Relaxed surfaces of ErMoB3 (P21/m)

Miller indices refer to the conventional cell with roughly a = 5.4 Å, b = 3.2 Å, c = 6.8 Å, beta = 101.6°. A slab's termination, or an adsorbate's site, needn't be the most stable one. Unless it was free, the lattice is the bulk crystal's, which may come from another functional.

A (001) slab (12 B, 4 Er and 4 Mo atoms), relaxed in RPBE with the first 10 atoms held:
20
Lattice="3.1711 0 0 0 5.4424 0 0 0 27.4383" pbc="T T F"
B 2.378 2.535 6.463
B 0.793 2.913 6.737
Er 0.793 0.599 7.919
Mo 2.378 3.372 8.462
B 2.378 1.552 9.874
B 0.793 2.492 9.932
B 0.793 4.279 9.949
B 2.378 5.208 9.857
Mo 0.793 0.685 11.379
Er 2.378 3.377 11.846
B 2.378 0.922 13.078
B 0.793 1.741 13.422
Er 0.793 4.724 14.657
Mo 2.378 1.974 15.134
B 2.378 0.172 16.585
B 0.793 1.107 16.649
B 0.793 2.895 16.65
B 2.378 3.824 16.564
Mo 0.793 4.716 17.954
Er 2.378 2 18.549

A (001) slab with H added as an adsorbate (24 B, 8 Er, 1 H and 8 Mo atoms), relaxed in RPBE with the first 20 atoms held:
41
Lattice="3.1711 5.4424 0 -3.1711 5.4424 0 0 0 27.4383" pbc="T T F"
B -0.793 2.535 6.463
B -0.793 7.978 6.463
B 0.793 2.913 6.737
B 0.793 8.356 6.737
Er -2.378 6.041 7.919
Er 0.793 6.041 7.919
Mo -0.793 3.372 8.462
Mo -0.793 8.814 8.462
B -0.793 1.552 9.874
B 0.793 2.492 9.932
B -2.378 4.279 9.949
B 0.793 4.279 9.949
B -0.793 5.208 9.857
B 2.378 5.208 9.857
B -0.793 6.995 9.874
B 0.793 7.935 9.932
Mo -2.378 6.127 11.379
Mo 0.793 6.127 11.379
Er -0.793 3.377 11.846
Er -0.793 8.819 11.846
B -0.794 6.363 13.078
B 2.379 6.363 13.078
B 0.793 1.741 13.416
B 0.793 7.182 13.417
Er -2.378 4.722 14.667
Er 0.793 4.725 14.66
Mo -0.791 1.975 15.132
Mo -0.795 7.418 15.132
B 0.793 2.894 16.647
B -0.798 3.831 16.577
B -0.789 5.617 16.586
B 2.374 5.617 16.586
B -2.378 6.553 16.628
B -0.788 9.273 16.577
B 0.793 6.561 16.653
B 0.793 8.338 16.655
Mo -2.378 4.748 17.987
Mo 0.793 4.716 17.957
Er -0.784 1.976 18.549
Er -0.802 7.418 18.549
H -2.378 5.973 19.446

A (001) slab with H added as an adsorbate (24 B, 8 Er, 1 H and 8 Mo atoms), relaxed in RPBE with the first 20 atoms held:
41
Lattice="3.1711 5.4424 0 -3.1711 5.4424 0 0 0 27.4383" pbc="T T F"
B -0.793 2.535 6.463
B -0.793 7.978 6.463
B 0.793 2.913 6.737
B 0.793 8.356 6.737
Er -2.378 6.041 7.919
Er 0.793 6.041 7.919
Mo -0.793 3.372 8.462
Mo -0.793 8.814 8.462
B -0.793 1.552 9.874
B 0.793 2.492 9.932
B -2.378 4.279 9.949
B 0.793 4.279 9.949
B -0.793 5.208 9.857
B 2.378 5.208 9.857
B -0.793 6.995 9.874
B 0.793 7.935 9.932
Mo -2.378 6.127 11.379
Mo 0.793 6.127 11.379
Er -0.793 3.377 11.846
Er -0.793 8.819 11.846
B -0.793 6.361 13.076
B 2.378 6.363 13.08
B 0.793 1.738 13.419
B 0.792 7.18 13.419
Er -2.38 4.719 14.658
Er 0.794 4.719 14.658
Mo -0.793 1.965 15.139
Mo -0.793 7.416 15.132
B 0.794 2.891 16.648
B -0.793 3.817 16.551
B -0.793 5.611 16.552
B 2.378 5.605 16.6
B -2.379 6.546 16.646
B 0.794 6.546 16.646
B 0.791 8.333 16.648
B -0.793 9.265 16.571
Mo -2.342 4.713 17.966
Mo 0.756 4.713 17.966
Er -0.793 1.976 18.547
Er -0.793 7.448 18.532
H -0.793 4.951 19.194

A (001) slab with H added as an adsorbate (24 B, 8 Er, 1 H and 8 Mo atoms), relaxed in RPBE with the first 20 atoms held:
41
Lattice="3.1711 5.4424 0 -3.1711 5.4424 0 0 0 27.4383" pbc="T T F"
Er -0.793 1.988 6.39
Er -0.793 7.431 6.39
Mo -2.378 4.705 6.983
Mo 0.793 4.705 6.983
B 0.793 2.883 8.289
B -2.378 6.539 8.29
B 0.793 6.539 8.29
B 0.793 8.326 8.289
B -0.793 3.813 8.374
B -0.793 5.604 8.352
B 2.378 5.604 8.352
B -0.793 9.255 8.374
Mo -0.793 1.962 9.809
Mo -0.793 7.405 9.809
Er -2.378 4.712 10.275
Er 0.793 4.712 10.275
B 0.793 1.734 11.522
B 0.793 7.176 11.522
B -0.793 6.355 11.846
B 2.378 6.355 11.846
Er -0.793 3.378 13.086
Er -0.793 8.813 13.093
Mo -2.373 6.126 13.559
Mo 0.788 6.126 13.559
B 0.795 2.49 14.989
B -2.388 4.281 14.964
B 0.802 4.281 14.964
B 0.79 7.932 14.989
B -0.793 1.542 15.071
B -0.793 5.221 15.09
B 2.378 5.194 15.095
B -0.793 6.995 15.091
Mo -0.793 3.388 16.421
Mo -0.793 8.801 16.565
Er -2.399 6.06 17.001
Er 0.813 6.06 17.001
B 0.763 3.066 18.126
B 0.823 8.508 18.126
B -0.793 2.661 18.476
B -0.793 8.441 18.743
H -0.793 8.3 19.936
